Relaxed point defects in Ti2Pd3Ni3 (P63/mmc)

Each is one defect in a periodic cell, named by the atoms that it adds and removes. Nearby atoms may have rearranged, and its site needn't be the most stable one. Unless it was free, the lattice is the bulk crystal's, which may come from another functional.

One Ni vacancy (Ni23Pd24Ti16), relaxed in r2SCAN:
63
Lattice="-5.3335 0 8.576 -5.3335 0 -8.576 5.3335 -9.2379 0" pbc="T T T"
Ti -2.667 -4.619 -8.57
Ni -1.329 -8.46 -6.432
Ni -2.667 -6.161 -6.432
Ni -3.995 -3.858 -6.432
Ni -5.336 -1.538 -6.432
Pd -2.667 -9.234 -4.289
Ti 0.001 -9.235 -4.29
Pd -4.001 -6.926 -4.28
Pd -1.332 -6.926 -4.28
Ti -2.667 -4.619 -4.294
Pd -6.667 -2.306 -4.279
Pd -3.999 -2.313 -4.285
Pd -1.334 -2.313 -4.285
Ti 2.667 -7.706 -2.154
Ni 1.336 -5.387 -2.151
Ti -2.667 -7.706 -2.134
Ni 0 -7.703 -2.144
Ni -3.998 -5.387 -2.137
Ni -1.336 -5.387 -2.137
Ti -5.333 -3.087 -2.144
Ni -2.667 -3.091 -2.138
Ti 0 -3.087 -2.144
Ni -6.666 -0.764 -2.14
Ni -4.001 -0.764 -2.148
Ni -1.332 -0.764 -2.148
Ti -5.332 -9.235 0.002
Pd -2.667 -9.228 0.007
Ti -0.001 -9.235 0.002
Pd 2.667 -9.234 0.001
Pd -3.989 -6.915 0.037
Pd -1.345 -6.915 0.037
Pd 1.332 -6.926 -0.008
Pd -5.322 -4.624 0.016
Ti -2.667 -4.613 -0.016
Pd -0.011 -4.624 0.016
Pd -6.668 -2.313 -0.003
Pd -4 -2.306 -0.009
Pd -1.333 -2.306 -0.009
Ni -4.024 -8.515 2.144
Ni -1.309 -8.515 2.144
Ni 1.329 -8.46 2.144
Ti -5.346 -6.194 2.144
Ti 0.012 -6.194 2.144
Ni -6.672 -3.858 2.144
Ni -4.029 -3.796 2.144
Ni -1.304 -3.796 2.144
Ti -2.667 -1.558 2.144
Ti -8 -1.547 2.144
Ni -5.331 -1.538 2.144
Pd -2.667 -9.228 4.281
Ti -0.001 -9.235 4.286
Pd -3.989 -6.915 4.251
Pd -1.345 -6.915 4.251
Pd -5.322 -4.624 4.272
Ti -2.667 -4.613 4.304
Pd -0.011 -4.624 4.272
Pd -4 -2.306 4.297
Ni 0 -7.703 6.432
Ni -1.336 -5.387 6.425
Ni -2.667 -3.091 6.426
Ni -4.001 -0.764 6.436
Pd -1.332 -6.926 8.568
Pd -3.999 -2.313 8.573
